Relaxed structures from a DFT study of N at the Σ9 (111)/(-1-15)[1-10] asymmetric tilt grain boundary in fcc Cu

They can include metastable forms and reference structures, such as a clean host or a free molecule. Learned potentials proposed many of the starting structures, and made any amorphous part.

A periodic cell (Cu216N), relaxed in r2SCAN with the first 36 atoms held:
217
Lattice="7.5851 0 0 0 13.1378 0 0 6.1468 25.0538" pbc="T T T"
Cu 1.896 10.55 0.314
Cu 4.425 10.55 0.314
Cu 6.953 10.55 0.314
Cu 0.632 3.901 0.611
Cu 3.16 3.901 0.611
Cu 5.689 3.901 0.611
Cu 0.632 8.397 0.719
Cu 3.16 8.397 0.719
Cu 5.689 8.397 0.719
Cu 0.632 12.744 0.746
Cu 3.16 12.744 0.746
Cu 5.689 12.744 0.746
Cu 1.896 1.789 0.836
Cu 4.425 1.789 0.836
Cu 6.953 1.789 0.836
Cu 1.896 6.117 0.781
Cu 4.425 6.117 0.781
Cu 6.953 6.117 0.781
Cu 0.632 15.671 23.063
Cu 3.16 15.671 23.063
Cu 5.689 15.671 23.063
Cu 1.896 9.427 23.231
Cu 4.425 9.427 23.231
Cu 6.953 9.427 23.231
Cu 0.632 18.055 23.549
Cu 3.16 18.055 23.549
Cu 5.689 18.055 23.549
Cu 0.632 11.553 23.761
Cu 3.16 11.553 23.761
Cu 5.689 11.553 23.761
Cu 0.632 7.413 23.896
Cu 3.16 7.413 23.896
Cu 5.689 7.413 23.896
Cu 1.896 13.727 23.872
Cu 4.425 13.727 23.872
Cu 6.953 13.727 23.872
Cu 0.635 9.89 2.622
Cu 3.163 9.89 2.625
Cu 5.691 9.89 2.625
Cu 1.899 12.018 2.737
Cu 4.427 12.021 2.739
Cu 6.955 12.019 2.737
Cu 0.634 1.07 2.831
Cu 3.162 1.071 2.834
Cu 5.691 1.072 2.834
Cu 1.901 3.284 2.786
Cu 4.428 3.284 2.788
Cu 6.956 3.284 2.787
Cu 0.636 5.433 2.803
Cu 3.164 5.434 2.801
Cu 5.692 5.434 2.801
Cu 1.9 7.655 2.76
Cu 4.427 7.658 2.76
Cu 6.954 7.655 2.759
Cu 1.903 9.133 4.741
Cu 4.431 9.133 4.747
Cu 6.959 9.132 4.741
Cu 0.637 6.92 4.812
Cu 3.169 6.92 4.817
Cu 5.692 6.92 4.817
Cu 0.638 11.299 4.776
Cu 3.166 11.302 4.779
Cu 5.695 11.302 4.779
Cu 1.902 13.485 4.839
Cu 4.431 13.489 4.845
Cu 6.96 13.486 4.84
Cu 0.64 2.545 4.856
Cu 3.168 2.546 4.862
Cu 5.695 2.548 4.864
Cu 1.905 4.723 4.874
Cu 4.431 4.725 4.874
Cu 6.958 4.723 4.874
Cu 0.64 8.387 6.824
Cu 3.169 8.389 6.826
Cu 5.697 8.389 6.827
Cu 1.904 10.564 6.832
Cu 4.433 10.57 6.838
Cu 6.961 10.563 6.832
Cu 1.905 1.812 6.914
Cu 4.434 1.817 6.926
Cu 6.963 1.812 6.913
Cu 0.641 3.986 6.945
Cu 1.905 6.193 6.888
Cu 4.433 6.189 6.907
Cu 6.959 6.193 6.89
Cu 0.641 12.76 6.857
Cu 3.168 12.766 6.862
Cu 5.699 12.766 6.862
Cu 3.175 3.988 6.952
Cu 5.692 3.989 6.955
Cu 0.644 5.469 8.947
Cu 1.914 7.678 8.903
Cu 4.437 7.679 8.907
Cu 6.961 7.678 8.903
Cu 0.644 9.818 8.91
Cu 3.175 9.825 8.909
Cu 5.698 9.826 8.91
Cu 1.911 12.022 8.862
Cu 4.438 12.04 8.871
Cu 6.966 12.022 8.862
Cu 1.918 3.238 9.034
Cu 6.959 3.237 9.036
Cu 3.166 5.459 8.969
Cu 5.707 5.46 8.971
Cu 0.645 14.217 8.955
Cu 3.173 14.233 8.966
Cu 5.704 14.231 8.965
Cu 4.437 3.24 9.076
Cu 0.647 7.046 10.923
Cu 3.175 7.005 10.947
Cu 5.705 7.006 10.947
Cu 0.648 11.298 10.869
Cu 3.182 11.301 10.873
Cu 5.698 11.302 10.873
Cu 1.925 13.445 10.947
Cu 6.955 13.446 10.947
Cu 1.94 4.719 10.999
Cu 4.439 4.71 11.024
Cu 6.937 4.719 11.001
Cu 4.44 13.472 10.96
Cu 1.918 9.214 11.09
Cu 4.44 9.199 11.084
Cu 6.963 9.215 11.092
Cu 0.649 15.525 11.164
Cu 3.202 15.643 11.308
Cu 5.675 15.642 11.301
N 0.641 3.906 12.302
Cu 3.191 5.606 12.928
Cu 5.678 5.605 12.927
Cu 0.642 5.717 12.929
Cu 1.911 11.858 12.858
Cu 4.439 11.868 12.862
Cu 6.966 11.859 12.857
Cu 1.914 7.792 13.04
Cu 4.435 7.774 13.034
Cu 6.956 7.792 13.043
Cu 1.928 14.344 13.2
Cu 6.959 14.345 13.2
Cu 4.444 14.377 13.2
Cu 0.646 9.9 13.626
Cu 3.175 9.89 13.608
Cu 5.701 9.891 13.611
Cu 4.434 3.625 13.714
Cu 1.936 3.628 13.78
Cu 6.932 3.631 13.782
Cu 0.646 12.743 14.711
Cu 3.176 12.744 14.714
Cu 5.701 12.746 14.715
Cu 1.913 6.148 14.917
Cu 4.433 6.132 14.91
Cu 6.952 6.148 14.918
Cu 0.644 15.126 15.274
Cu 3.171 15.136 15.259
Cu 5.705 15.136 15.26
Cu 1.914 8.531 15.362
Cu 4.44 8.523 15.354
Cu 6.967 8.531 15.363
Cu 1.907 10.916 15.793
Cu 4.435 10.915 15.789
Cu 6.962 10.917 15.795
Cu 3.166 4.332 15.947
Cu 5.697 4.332 15.947
Cu 0.64 4.347 15.974
Cu 1.907 13.431 16.713
Cu 4.435 13.444 16.71
Cu 6.964 13.43 16.714
Cu 0.642 6.899 16.871
Cu 3.175 6.901 16.87
Cu 5.694 6.9 16.872
Cu 0.642 9.295 17.383
Cu 3.172 9.295 17.384
Cu 5.697 9.294 17.384
Cu 1.905 15.83 17.36
Cu 4.433 15.833 17.362
Cu 6.96 15.83 17.36
Cu 0.637 11.667 17.918
Cu 3.167 11.669 17.915
Cu 5.692 11.669 17.915
Cu 1.904 5.119 18.02
Cu 4.43 5.114 18.013
Cu 6.955 5.118 18.02
Cu 0.639 14.164 18.761
Cu 3.166 14.164 18.76
Cu 5.697 14.163 18.76
Cu 1.907 7.631 18.907
Cu 4.433 7.633 18.913
Cu 6.96 7.631 18.908
Cu 1.901 10.005 19.44
Cu 4.428 10.004 19.443
Cu 6.956 10.005 19.44
Cu 0.637 16.584 19.413
Cu 3.164 16.582 19.413
Cu 5.694 16.583 19.413
Cu 1.898 12.403 19.953
Cu 4.427 12.406 19.95
Cu 6.957 12.404 19.953
Cu 0.634 5.841 20.06
Cu 3.164 5.838 20.059
Cu 5.691 5.839 20.06
Cu 1.901 14.949 20.831
Cu 4.43 14.95 20.827
Cu 6.958 14.949 20.83
Cu 0.637 8.388 21.033
Cu 3.165 8.389 21.039
Cu 5.695 8.39 21.04
Cu 0.628 10.777 21.463
Cu 3.157 10.778 21.462
Cu 5.685 10.779 21.461
Cu 1.897 17.277 21.506
Cu 4.425 17.278 21.505
Cu 6.955 17.277 21.506
Cu 0.636 13.175 21.904
Cu 3.165 13.175 21.903
Cu 5.693 13.176 21.902
Cu 1.897 6.529 22.046
Cu 4.425 6.53 22.047
Cu 6.953 6.53 22.046

A periodic cell (Cu216N), relaxed in r2SCAN with the first 36 atoms held:
217
Lattice="7.5851 0 0 0 13.1378 0 0 6.1468 25.0538" pbc="T T T"
Cu 1.896 10.55 0.314
Cu 4.425 10.55 0.314
Cu 6.953 10.55 0.314
Cu 0.632 3.901 0.611
Cu 3.16 3.901 0.611
Cu 5.689 3.901 0.611
Cu 0.632 8.397 0.719
Cu 3.16 8.397 0.719
Cu 5.689 8.397 0.719
Cu 0.632 12.744 0.746
Cu 3.16 12.744 0.746
Cu 5.689 12.744 0.746
Cu 1.896 1.789 0.836
Cu 4.425 1.789 0.836
Cu 6.953 1.789 0.836
Cu 1.896 6.117 0.781
Cu 4.425 6.117 0.781
Cu 6.953 6.117 0.781
Cu 0.632 15.671 23.063
Cu 3.16 15.671 23.063
Cu 5.689 15.671 23.063
Cu 1.896 9.427 23.231
Cu 4.425 9.427 23.231
Cu 6.953 9.427 23.231
Cu 0.632 18.055 23.549
Cu 3.16 18.055 23.549
Cu 5.689 18.055 23.549
Cu 0.632 11.553 23.761
Cu 3.16 11.553 23.761
Cu 5.689 11.553 23.761
Cu 0.632 7.413 23.896
Cu 3.16 7.413 23.896
Cu 5.689 7.413 23.896
Cu 1.896 13.727 23.872
Cu 4.425 13.727 23.872
Cu 6.953 13.727 23.872
Cu 0.636 9.913 2.619
Cu 3.163 9.915 2.619
Cu 5.691 9.914 2.621
Cu 0.634 1.088 2.841
Cu 3.162 1.087 2.84
Cu 5.69 1.087 2.84
Cu 1.9 3.302 2.778
Cu 4.429 3.301 2.783
Cu 6.955 3.301 2.784
Cu 0.634 5.456 2.794
Cu 3.164 5.457 2.794
Cu 5.691 5.457 2.792
Cu 1.898 7.683 2.757
Cu 4.427 7.683 2.754
Cu 6.957 7.683 2.754
Cu 1.898 12.041 2.752
Cu 4.427 12.042 2.751
Cu 6.955 12.041 2.751
Cu 1.905 9.179 4.745
Cu 4.433 9.177 4.744
Cu 6.962 9.177 4.744
Cu 1.904 4.766 4.848
Cu 0.639 6.967 4.802
Cu 3.168 6.966 4.801
Cu 5.696 6.972 4.796
Cu 0.639 11.338 4.797
Cu 3.169 11.339 4.797
Cu 5.696 11.339 4.798
Cu 0.638 2.581 4.854
Cu 3.17 2.579 4.853
Cu 5.696 2.575 4.865
Cu 4.437 4.766 4.851
Cu 6.957 4.766 4.851
Cu 1.903 13.517 4.862
Cu 4.432 13.52 4.861
Cu 6.96 13.52 4.861
Cu 0.642 8.45 6.829
Cu 3.169 8.449 6.829
Cu 5.698 8.454 6.825
Cu 1.906 1.859 6.903
Cu 4.431 1.855 6.934
Cu 6.963 1.856 6.935
Cu 5.699 4.04 6.919
Cu 0.632 4.052 6.903
Cu 3.181 4.051 6.902
Cu 1.904 6.26 6.86
Cu 4.438 6.264 6.856
Cu 6.957 6.264 6.857
Cu 1.906 10.622 6.863
Cu 4.433 10.62 6.863
Cu 6.962 10.621 6.863
Cu 0.64 12.813 6.899
Cu 3.171 12.813 6.899
Cu 5.697 12.806 6.889
Cu 1.909 3.385 8.925
Cu 0.63 5.547 8.893
Cu 3.185 5.548 8.892
Cu 5.699 5.534 8.902
Cu 1.909 7.742 8.904
Cu 4.441 7.746 8.901
Cu 6.961 7.746 8.901
Cu 0.643 9.88 8.941
Cu 3.174 9.879 8.941
Cu 5.7 9.891 8.938
Cu 1.909 12.071 8.917
Cu 4.435 12.096 8.916
Cu 6.968 12.097 8.916
Cu 4.464 3.303 9.02
Cu 6.937 3.304 9.025
Cu 0.629 14.286 9.005
Cu 3.184 14.284 9.005
Cu 5.699 14.283 9
N 1.912 15.181 10.302
Cu 1.909 4.816 10.904
Cu 4.448 4.776 10.923
Cu 6.956 4.777 10.923
Cu 0.64 7.026 10.923
Cu 3.18 7.024 10.921
Cu 5.702 7.025 10.925
Cu 0.641 11.328 10.925
Cu 3.181 11.331 10.925
Cu 5.704 11.343 10.917
Cu 4.46 13.536 11.026
Cu 6.935 13.534 11.027
Cu 1.913 9.221 11.125
Cu 4.444 9.226 11.128
Cu 6.966 9.226 11.129
Cu 1.902 13.438 11.098
Cu 5.705 15.769 11.486
Cu 0.619 15.832 11.657
Cu 3.206 15.831 11.66
Cu 0.641 5.465 12.857
Cu 3.17 5.465 12.856
Cu 5.698 5.484 12.868
Cu 1.911 11.811 12.942
Cu 4.44 11.838 12.924
Cu 6.97 11.836 12.925
Cu 1.905 7.659 13
Cu 4.432 7.664 13.004
Cu 6.961 7.663 13.005
Cu 4.459 14.328 13.297
Cu 6.968 14.326 13.297
Cu 1.919 14.32 13.351
Cu 0.642 9.786 13.538
Cu 3.178 9.787 13.538
Cu 5.703 9.799 13.53
Cu 1.907 3.593 13.848
Cu 4.431 3.576 13.794
Cu 6.966 3.575 13.791
Cu 1.903 6.049 14.849
Cu 0.643 12.714 14.789
Cu 3.183 12.713 14.788
Cu 5.705 12.715 14.787
Cu 4.429 6.049 14.851
Cu 6.963 6.049 14.852
Cu 1.912 8.45 15.31
Cu 4.443 8.452 15.311
Cu 6.965 8.451 15.311
Cu 0.64 15.109 15.344
Cu 3.184 15.109 15.344
Cu 5.705 15.105 15.342
Cu 1.908 10.839 15.746
Cu 4.437 10.84 15.755
Cu 6.964 10.839 15.754
Cu 0.637 4.316 16.008
Cu 3.168 4.316 16.009
Cu 5.696 4.305 15.983
Cu 0.641 6.839 16.817
Cu 3.171 6.839 16.817
Cu 5.698 6.838 16.818
Cu 1.909 13.412 16.77
Cu 4.438 13.41 16.773
Cu 6.966 13.41 16.773
Cu 0.642 9.239 17.343
Cu 3.17 9.239 17.343
Cu 5.699 9.24 17.345
Cu 1.905 15.812 17.412
Cu 4.434 15.811 17.413
Cu 6.961 15.812 17.413
Cu 0.64 11.611 17.894
Cu 3.166 11.611 17.894
Cu 5.695 11.611 17.895
Cu 4.433 5.101 18.044
Cu 6.955 5.101 18.044
Cu 1.901 5.106 18.05
Cu 0.641 14.142 18.806
Cu 3.168 14.142 18.806
Cu 5.697 14.143 18.807
Cu 1.904 7.592 18.868
Cu 4.432 7.593 18.865
Cu 6.961 7.594 18.866
Cu 1.9 9.962 19.416
Cu 4.428 9.963 19.418
Cu 6.957 9.963 19.417
Cu 0.639 16.573 19.444
Cu 3.166 16.572 19.444
Cu 5.694 16.573 19.443
Cu 1.9 12.358 19.942
Cu 4.428 12.358 19.94
Cu 6.957 12.359 19.94
Cu 0.632 5.836 20.074
Cu 3.165 5.836 20.074
Cu 5.692 5.838 20.075
Cu 1.903 14.939 20.859
Cu 4.431 14.94 20.859
Cu 6.959 14.94 20.858
Cu 0.636 8.365 21.009
Cu 3.164 8.365 21.009
Cu 5.693 8.364 21.008
Cu 0.63 10.749 21.453
Cu 3.158 10.749 21.453
Cu 5.687 10.749 21.452
Cu 1.897 17.278 21.517
Cu 4.426 17.277 21.517
Cu 6.953 17.277 21.517
Cu 0.636 13.148 21.895
Cu 3.166 13.148 21.895
Cu 5.694 13.147 21.894
Cu 1.897 6.528 22.053
Cu 4.425 6.529 22.056
Cu 6.953 6.529 22.055

A periodic cell (Cu216N), relaxed in r2SCAN with the first 36 atoms held:
217
Lattice="7.5851 0 0 0 13.1378 0 0 6.1468 25.0538" pbc="T T T"
Cu 1.896 10.55 0.314
Cu 4.425 10.55 0.314
Cu 6.953 10.55 0.314
Cu 0.632 3.901 0.611
Cu 3.16 3.901 0.611
Cu 5.689 3.901 0.611
Cu 0.632 8.397 0.719
Cu 3.16 8.397 0.719
Cu 5.689 8.397 0.719
Cu 0.632 12.744 0.746
Cu 3.16 12.744 0.746
Cu 5.689 12.744 0.746
Cu 1.896 1.789 0.836
Cu 4.425 1.789 0.836
Cu 6.953 1.789 0.836
Cu 1.896 6.117 0.781
Cu 4.425 6.117 0.781
Cu 6.953 6.117 0.781
Cu 0.632 15.671 23.063
Cu 3.16 15.671 23.063
Cu 5.689 15.671 23.063
Cu 1.896 9.427 23.231
Cu 4.425 9.427 23.231
Cu 6.953 9.427 23.231
Cu 0.632 18.055 23.549
Cu 3.16 18.055 23.549
Cu 5.689 18.055 23.549
Cu 0.632 11.553 23.761
Cu 3.16 11.553 23.761
Cu 5.689 11.553 23.761
Cu 0.632 7.413 23.896
Cu 3.16 7.413 23.896
Cu 5.689 7.413 23.896
Cu 1.896 13.727 23.872
Cu 4.425 13.727 23.872
Cu 6.953 13.727 23.872
Cu 0.635 9.905 2.62
Cu 3.162 9.904 2.622
Cu 5.692 9.905 2.622
Cu 1.899 12.036 2.742
Cu 4.426 12.035 2.742
Cu 6.954 12.036 2.742
Cu 0.635 1.089 2.831
Cu 3.164 1.091 2.828
Cu 5.691 1.09 2.829
Cu 1.901 3.304 2.782
Cu 4.428 3.305 2.784
Cu 6.956 3.305 2.782
Cu 0.634 5.455 2.809
Cu 3.163 5.454 2.808
Cu 5.691 5.454 2.808
Cu 1.899 7.674 2.76
Cu 4.428 7.676 2.76
Cu 6.955 7.674 2.76
Cu 1.903 9.162 4.747
Cu 4.431 9.164 4.75
Cu 6.961 9.162 4.747
Cu 0.639 6.957 4.816
Cu 3.167 6.956 4.815
Cu 5.696 6.956 4.815
Cu 0.638 11.325 4.78
Cu 3.167 11.325 4.783
Cu 5.694 11.326 4.784
Cu 1.905 13.518 4.833
Cu 4.431 13.517 4.831
Cu 6.957 13.518 4.833
Cu 0.639 2.58 4.852
Cu 3.168 2.58 4.854
Cu 5.695 2.579 4.854
Cu 1.903 4.753 4.879
Cu 4.431 4.753 4.883
Cu 6.959 4.753 4.88
Cu 0.64 8.439 6.84
Cu 3.167 8.438 6.836
Cu 5.698 8.437 6.834
Cu 6.961 10.606 6.849
Cu 0.64 12.802 6.839
Cu 3.17 12.805 6.844
Cu 5.695 12.805 6.845
Cu 1.906 1.861 6.901
Cu 4.433 1.859 6.906
Cu 6.96 1.861 6.902
Cu 1.903 6.241 6.88
Cu 4.431 6.243 6.882
Cu 6.96 6.241 6.881
Cu 1.904 10.606 6.85
Cu 4.432 10.607 6.854
Cu 0.639 4.021 6.967
Cu 3.166 4.022 6.965
Cu 5.697 4.022 6.964
Cu 0.644 5.527 8.925
Cu 3.172 5.528 8.923
Cu 5.699 5.528 8.923
Cu 1.908 7.741 8.91
Cu 4.437 7.743 8.91
Cu 6.966 7.741 8.91
Cu 3.172 9.884 8.944
Cu 5.702 9.883 8.943
Cu 1.913 12.105 8.855
Cu 4.438 12.108 8.858
Cu 6.965 12.104 8.855
Cu 0.646 14.283 8.912
Cu 3.18 14.289 8.93
Cu 5.696 14.289 8.931
Cu 0.644 9.888 8.958
Cu 1.908 3.267 9.104
Cu 4.438 3.282 9.089
Cu 6.967 3.268 9.104
Cu 0.651 11.424 10.846
Cu 3.192 11.424 10.85
Cu 5.691 11.423 10.847
Cu 1.917 4.837 10.942
Cu 4.438 4.83 10.943
Cu 6.958 4.838 10.943
Cu 0.647 7.09 10.939
Cu 3.174 7.085 10.937
Cu 5.705 7.086 10.937
Cu 1.956 13.673 10.904
Cu 6.922 13.67 10.904
Cu 4.438 13.626 10.958
Cu 1.917 9.316 11.175
Cu 4.444 9.298 11.159
Cu 6.971 9.316 11.174
Cu 3.182 15.848 11.483
Cu 5.695 15.844 11.486
Cu 0.645 15.918 11.488
N 0.645 13.155 12.319
Cu 0.64 5.52 12.876
Cu 3.172 5.529 12.877
Cu 5.695 5.531 12.877
Cu 1.951 11.757 12.909
Cu 4.44 11.835 12.876
Cu 6.93 11.754 12.907
Cu 1.906 7.702 13.02
Cu 4.434 7.709 13.024
Cu 6.962 7.704 13.02
Cu 4.441 14.357 13.246
Cu 1.946 14.386 13.263
Cu 6.935 14.381 13.264
Cu 0.646 9.794 13.608
Cu 3.182 9.818 13.605
Cu 5.695 9.818 13.606
Cu 1.908 3.617 13.786
Cu 4.433 3.603 13.764
Cu 6.959 3.614 13.781
Cu 0.646 12.715 14.779
Cu 3.187 12.72 14.756
Cu 5.691 12.719 14.755
Cu 1.904 6.069 14.866
Cu 4.431 6.066 14.867
Cu 6.958 6.071 14.867
Cu 1.913 8.459 15.346
Cu 4.44 8.46 15.345
Cu 6.967 8.46 15.346
Cu 0.645 15.122 15.309
Cu 3.173 15.118 15.299
Cu 5.7 15.117 15.299
Cu 1.91 10.86 15.772
Cu 4.434 10.86 15.789
Cu 6.959 10.859 15.769
Cu 0.638 4.322 15.99
Cu 3.169 4.314 15.985
Cu 5.693 4.314 15.985
Cu 1.91 13.417 16.743
Cu 4.436 13.417 16.749
Cu 6.961 13.417 16.742
Cu 0.64 6.846 16.839
Cu 3.168 6.846 16.838
Cu 5.698 6.846 16.838
Cu 0.642 9.252 17.365
Cu 3.169 9.252 17.368
Cu 5.699 9.252 17.367
Cu 1.903 15.813 17.391
Cu 4.433 15.81 17.386
Cu 6.96 15.813 17.39
Cu 0.637 11.63 17.9
Cu 3.166 11.629 17.908
Cu 5.695 11.63 17.908
Cu 1.903 5.097 18.04
Cu 4.429 5.098 18.04
Cu 6.956 5.097 18.04
Cu 0.64 14.145 18.787
Cu 3.166 14.144 18.787
Cu 5.699 14.145 18.788
Cu 1.903 7.599 18.883
Cu 4.432 7.6 18.883
Cu 6.959 7.599 18.885
Cu 1.899 9.975 19.427
Cu 4.428 9.974 19.43
Cu 6.958 9.975 19.427
Cu 0.637 16.569 19.434
Cu 3.166 16.568 19.431
Cu 5.692 16.569 19.432
Cu 1.899 12.371 19.944
Cu 4.428 12.373 19.948
Cu 6.958 12.372 19.945
Cu 0.634 5.83 20.068
Cu 3.163 5.829 20.072
Cu 5.69 5.83 20.072
Cu 1.902 14.939 20.849
Cu 4.431 14.938 20.847
Cu 6.96 14.94 20.85
Cu 0.635 8.37 21.018
Cu 3.163 8.371 21.02
Cu 5.692 8.371 21.02
Cu 0.63 10.756 21.458
Cu 3.157 10.758 21.457
Cu 5.687 10.758 21.457
Cu 1.897 17.273 21.512
Cu 4.425 17.273 21.514
Cu 6.952 17.273 21.513
Cu 0.637 13.154 21.898
Cu 3.164 13.155 21.899
Cu 5.695 13.155 21.898
Cu 1.895 6.526 22.052
Cu 4.425 6.527 22.052
Cu 6.953 6.526 22.052

A periodic cell (Cu216N), relaxed in r2SCAN with the first 36 atoms held:
217
Lattice="7.5851 0 0 0 13.1378 0 0 6.1468 25.0538" pbc="T T T"
Cu 1.896 10.55 0.314
Cu 4.425 10.55 0.314
Cu 6.953 10.55 0.314
Cu 0.632 3.901 0.611
Cu 3.16 3.901 0.611
Cu 5.689 3.901 0.611
Cu 0.632 8.397 0.719
Cu 3.16 8.397 0.719
Cu 5.689 8.397 0.719
Cu 0.632 12.744 0.746
Cu 3.16 12.744 0.746
Cu 5.689 12.744 0.746
Cu 1.896 1.789 0.836
Cu 4.425 1.789 0.836
Cu 6.953 1.789 0.836
Cu 1.896 6.117 0.781
Cu 4.425 6.117 0.781
Cu 6.953 6.117 0.781
Cu 0.632 15.671 23.063
Cu 3.16 15.671 23.063
Cu 5.689 15.671 23.063
Cu 1.896 9.427 23.231
Cu 4.425 9.427 23.231
Cu 6.953 9.427 23.231
Cu 0.632 18.055 23.549
Cu 3.16 18.055 23.549
Cu 5.689 18.055 23.549
Cu 0.632 11.553 23.761
Cu 3.16 11.553 23.761
Cu 5.689 11.553 23.761
Cu 0.632 7.413 23.896
Cu 3.16 7.413 23.896
Cu 5.689 7.413 23.896
Cu 1.896 13.727 23.872
Cu 4.425 13.727 23.872
Cu 6.953 13.727 23.872
Cu 0.634 9.905 2.611
Cu 3.163 9.903 2.616
Cu 5.692 9.905 2.611
Cu 1.897 12.036 2.73
Cu 4.427 12.036 2.73
Cu 6.955 12.039 2.731
Cu 0.633 1.093 2.827
Cu 3.163 1.094 2.826
Cu 5.691 1.093 2.827
Cu 1.899 3.302 2.785
Cu 4.429 3.301 2.785
Cu 6.957 3.303 2.787
Cu 0.635 5.449 2.811
Cu 3.163 5.447 2.808
Cu 5.691 5.448 2.81
Cu 1.898 7.667 2.759
Cu 4.428 7.667 2.758
Cu 6.956 7.667 2.76
Cu 1.901 9.157 4.733
Cu 4.433 9.157 4.732
Cu 6.959 9.158 4.732
Cu 0.639 6.944 4.82
Cu 3.167 6.943 4.815
Cu 5.695 6.943 4.82
Cu 0.636 11.328 4.759
Cu 3.165 11.329 4.756
Cu 5.696 11.328 4.759
Cu 1.902 13.521 4.82
Cu 4.429 13.522 4.819
Cu 6.958 13.521 4.824
Cu 0.639 2.578 4.862
Cu 3.167 2.58 4.864
Cu 5.695 2.579 4.862
Cu 1.903 4.745 4.886
Cu 4.43 4.746 4.886
Cu 6.958 4.748 4.891
Cu 0.637 8.425 6.822
Cu 3.168 8.422 6.814
Cu 5.699 8.425 6.82
Cu 1.901 10.61 6.804
Cu 4.432 10.609 6.802
Cu 6.96 10.608 6.812
Cu 0.641 12.814 6.819
Cu 3.168 12.811 6.821
Cu 5.694 12.813 6.819
Cu 1.904 1.858 6.913
Cu 4.431 1.858 6.912
Cu 6.96 1.859 6.914
Cu 1.904 6.223 6.897
Cu 4.432 6.222 6.896
Cu 6.96 6.229 6.906
Cu 0.64 4.018 6.978
Cu 3.168 4.022 6.986
Cu 5.694 4.019 6.98
Cu 1.904 12.11 8.81
Cu 4.438 12.11 8.81
Cu 6.964 12.12 8.804
Cu 1.905 7.72 8.901
Cu 4.44 7.72 8.899
Cu 6.964 7.733 8.917
Cu 0.636 9.889 8.879
Cu 3.171 9.889 8.854
Cu 5.704 9.887 8.877
Cu 0.643 14.288 8.941
Cu 3.171 14.285 8.941
Cu 5.699 14.288 8.943
Cu 0.643 5.502 8.965
Cu 3.172 5.515 8.978
Cu 5.701 5.504 8.966
Cu 1.908 3.269 9.109
Cu 4.435 3.269 9.107
Cu 6.964 3.269 9.103
Cu 0.636 11.433 10.786
Cu 3.173 11.436 10.776
Cu 5.712 11.433 10.784
Cu 0.623 7.036 10.948
Cu 1.908 13.594 10.94
Cu 4.436 13.592 10.94
Cu 6.965 13.599 10.938
Cu 1.91 4.778 11.014
Cu 4.438 4.777 11.014
Cu 6.965 4.761 11.012
Cu 3.176 7.033 10.963
Cu 5.724 7.039 10.95
Cu 1.838 9.306 10.981
Cu 4.503 9.306 10.977
Cu 6.964 9.301 11.11
Cu 0.646 15.764 11.444
Cu 3.173 15.767 11.439
Cu 5.698 15.762 11.44
N 3.17 8.825 12.273
Cu 1.9 11.882 12.784
Cu 4.446 11.88 12.784
Cu 6.966 11.853 12.788
Cu 0.634 5.559 12.927
Cu 3.171 5.553 12.938
Cu 5.705 5.562 12.928
Cu 1.812 7.741 13.076
Cu 4.534 7.748 13.075
Cu 6.964 7.794 13.053
Cu 1.915 14.345 13.222
Cu 4.443 14.343 13.223
Cu 6.971 14.331 13.222
Cu 1.905 3.594 13.721
Cu 4.436 3.593 13.72
Cu 6.962 3.586 13.714
Cu 0.623 9.96 13.765
Cu 3.174 10.006 13.842
Cu 5.73 9.964 13.77
Cu 0.646 12.667 14.695
Cu 3.175 12.658 14.69
Cu 5.704 12.668 14.695
Cu 1.896 6.099 14.915
Cu 4.44 6.103 14.914
Cu 6.961 6.12 14.903
Cu 0.647 15.085 15.26
Cu 3.174 15.079 15.262
Cu 5.702 15.085 15.261
Cu 1.899 8.488 15.422
Cu 4.454 8.489 15.424
Cu 6.97 8.498 15.396
Cu 0.63 4.293 15.933
Cu 3.167 4.294 15.927
Cu 5.703 4.293 15.932
Cu 1.905 10.893 15.885
Cu 4.439 10.894 15.884
Cu 6.966 10.896 15.888
Cu 1.91 13.394 16.702
Cu 4.435 13.394 16.701
Cu 6.966 13.394 16.699
Cu 0.636 6.86 16.885
Cu 3.17 6.857 16.88
Cu 5.703 6.86 16.886
Cu 1.904 15.799 17.346
Cu 4.433 15.799 17.347
Cu 0.638 9.263 17.43
Cu 3.171 9.261 17.421
Cu 5.705 9.263 17.431
Cu 6.961 15.791 17.353
Cu 1.9 5.077 18.007
Cu 4.431 5.076 18.007
Cu 6.958 5.075 18.012
Cu 0.64 11.654 17.96
Cu 3.168 11.654 17.962
Cu 5.695 11.654 17.96
Cu 0.643 14.137 18.754
Cu 3.169 14.143 18.754
Cu 5.697 14.137 18.753
Cu 1.904 7.603 18.925
Cu 4.432 7.603 18.926
Cu 6.96 7.604 18.93
Cu 0.637 16.555 19.406
Cu 3.165 16.557 19.405
Cu 5.693 16.555 19.406
Cu 1.901 9.986 19.463
Cu 4.429 9.985 19.463
Cu 6.958 9.986 19.472
Cu 1.902 12.396 19.974
Cu 4.428 12.396 19.974
Cu 6.958 12.397 19.973
Cu 0.634 5.808 20.057
Cu 3.163 5.808 20.055
Cu 5.69 5.808 20.057
Cu 1.901 14.936 20.826
Cu 4.43 14.934 20.825
Cu 6.958 14.934 20.824
Cu 0.637 8.379 21.056
Cu 3.165 8.377 21.052
Cu 5.692 8.378 21.056
Cu 0.634 10.774 21.471
Cu 3.16 10.771 21.471
Cu 5.686 10.774 21.471
Cu 1.896 17.263 21.503
Cu 4.425 17.262 21.503
Cu 6.953 17.262 21.505
Cu 0.636 13.173 21.912
Cu 3.165 13.172 21.912
Cu 5.693 13.173 21.911
Cu 1.897 6.513 22.044
Cu 4.424 6.513 22.044
Cu 6.954 6.514 22.045
